Relaxed point defects in Cs2TeO4 (Pnma)

Each is one defect in a periodic cell, named by the atoms that it adds and removes. Nearby atoms may have rearranged, and its site needn't be the most stable one. Unless it was free, the lattice is the bulk crystal's, which may come from another functional.

O in place of one Te atom (Cs16O33Te7, charge -3, atomic moments summing to 0.9 μB), loosely relaxed in r2SCAN+rVV10:
56
Lattice="8.4685 -6.5471 0 8.4685 6.5471 0 0 0 11.5811" pbc="T T T"
O 10.044 5.113 0.672
O 10.197 -1.848 0.822
Te 6.187 1.623 0.8
Te 14.629 1.459 0.903
O 12.808 1.537 0.951
Cs 9.923 1.551 0.991
O 4.387 1.69 1.053
O 6.887 0.097 1.515
O 6.979 3.074 1.572
O 15.216 -0.093 1.662
Cs 10.062 -4.986 1.848
O 6.845 -3.703 1.872
Cs 4.381 -1.725 2.38
Cs 12.756 -1.849 2.566
Cs 8.446 -1.723 3.315
Cs 8.626 4.821 3.384
O 2.68 -0.187 3.777
O 11.026 2.931 3.838
O 10.847 0.007 3.958
O 11.121 -3.534 4.315
Cs 5.202 1.385 4.726
Te 10.335 1.543 4.799
O 8.516 1.653 4.846
Cs 14.118 1.862 4.911
O 5.815 -1.591 4.973
O 14.332 -1.526 4.982
O 10.592 -4.642 5.054
O 7.878 -2.987 5.797
O 2.741 1.811 6.348
Cs 2.971 -1.355 6.423
O 11.061 1.563 6.474
O 8.381 4.966 6.565
Te 6.701 -1.758 6.654
Cs 10.79 -1.84 6.705
Te 6.561 4.971 6.667
O 5.803 -0.191 7.248
O 14.501 -0.068 7.549
O 5.725 -3.028 7.604
O 5.976 3.523 7.603
O 8.168 -1.272 7.747
Cs 8.537 -4.787 7.986
Cs 8.329 1.56 8.128
Cs 4.181 1.513 8.851
Cs 12.64 1.673 9.058
O 1.744 -0.329 9.485
O 10.379 -3.127 9.717
O 10.326 -0.146 10.027
O 10.172 3.292 9.981
Cs 7.046 -1.745 10.353
Cs 7.124 4.891 10.455
Te 2.322 -1.65 10.599
O 6.651 1.644 10.616
Te 10.927 -1.719 10.731
O 4.141 -1.648 10.724
O 6.772 -4.992 10.765
O 12.748 -1.692 10.847

Te in place of one O atom (Cs16O31Te9, charge -2), loosely relaxed in r2SCAN+rVV10:
56
Lattice="8.4685 -6.5471 0 8.4685 6.5471 0 0 0 11.5811" pbc="T T T"
O 4.309 1.608 0.718
Cs 9.939 -4.911 0.79
O 10.313 -1.633 0.752
O 10.312 4.898 0.757
Te 6.115 1.63 0.943
O 12.895 1.635 0.931
Cs 10.066 1.633 1.047
Te 14.759 1.635 1.059
O 6.546 -3.045 1.237
O 15.016 -0.231 1.238
O 6.657 0.155 1.856
O 6.628 3.118 1.851
Cs 4.307 -1.743 2.529
Cs 12.771 -1.518 2.531
Cs 8.525 -1.546 3.213
Cs 8.518 4.805 3.209
Te 7.684 -4.904 3.55
O 10.828 0.185 4.165
O 10.835 3.108 4.184
O 11.21 -3.455 4.276
O 2.74 0.188 4.273
Cs 5.448 1.64 4.808
O 8.3 1.648 4.899
Te 10.112 1.643 4.995
Te 10.381 -4.907 5.099
O 5.85 -1.666 5.086
O 14.313 -1.609 5.086
Cs 13.473 1.649 5.563
O 8.484 -1.607 6.624
O 8.479 4.908 6.627
Te 6.664 -1.619 6.715
O 2.857 1.638 6.736
O 10.73 1.631 6.715
Te 6.66 4.903 6.715
Cs 11.377 -1.737 6.805
Cs 2.908 -1.525 6.806
O 6.054 -0.14 7.585
O 6.06 3.422 7.59
O 6.096 -3.079 7.663
O 14.548 -0.187 7.658
Cs 8.475 -4.915 8.328
Cs 8.354 1.634 8.374
Cs 4.274 1.637 9.169
Cs 12.841 1.641 9.425
O 10.13 -3.013 9.734
O 1.666 -0.262 9.741
O 10.275 -0.04 9.873
O 10.261 3.31 9.876
O 12.686 -1.716 10.399
O 4.215 -1.58 10.398
Cs 7.115 -1.68 10.506
Cs 7.114 4.952 10.508
Te 2.413 -1.686 10.603
Te 10.885 -1.596 10.599
O 6.98 -4.91 10.89
O 6.966 1.636 10.907

Te in place of one O atom (Cs16O31Te9, charge -1, atomic moments summing to 0.7 μB), loosely relaxed in r2SCAN+rVV10:
56
Lattice="8.4685 -6.5471 0 8.4685 6.5471 0 0 0 11.5811" pbc="T T T"
Cs 9.93 -4.909 0.692
O 4.272 1.607 0.691
O 10.246 -1.637 0.776
O 10.25 4.913 0.774
Te 6.077 1.631 0.906
O 12.846 1.633 0.904
Cs 9.95 1.633 1.018
Te 14.689 1.638 0.975
O 6.693 -3.165 1.424
O 15.168 -0.102 1.436
O 6.633 0.156 1.817
O 6.601 3.122 1.809
Cs 4.291 -1.719 2.501
Cs 12.758 -1.537 2.504
Cs 8.522 -1.465 3.263
Cs 8.516 4.706 3.258
Te 7.948 -4.936 3.826
O 10.887 0.178 4.156
O 10.896 3.109 4.175
O 11.364 -3.437 4.275
O 2.915 0.185 4.277
Cs 5.585 1.645 4.827
O 8.369 1.646 4.868
Te 10.502 -4.905 4.999
Te 10.178 1.64 4.985
O 5.836 -1.694 5.066
O 14.3 -1.585 5.07
Cs 13.487 1.648 5.481
O 8.464 -1.621 6.591
O 8.462 4.907 6.598
Te 6.645 -1.641 6.699
O 10.775 1.629 6.714
Te 6.642 4.921 6.703
Cs 11.355 -1.704 6.827
Cs 2.886 -1.559 6.825
O 2.695 1.643 6.751
O 6.046 -0.157 7.575
O 6.05 3.436 7.582
O 6.072 -3.089 7.658
O 14.53 -0.178 7.656
Cs 8.465 -4.912 8.24
Cs 8.356 1.638 8.334
Cs 4.248 1.638 9.147
Cs 12.731 1.64 9.292
O 10.133 -3.026 9.745
O 1.672 -0.244 9.745
O 10.225 -0.062 9.886
O 10.216 3.338 9.886
Cs 7.082 -1.663 10.528
O 12.664 -1.679 10.501
O 4.197 -1.611 10.491
Cs 7.08 4.939 10.534
Te 2.385 -1.672 10.631
Te 10.851 -1.603 10.633
O 6.859 -4.913 10.82
O 6.924 1.637 10.867
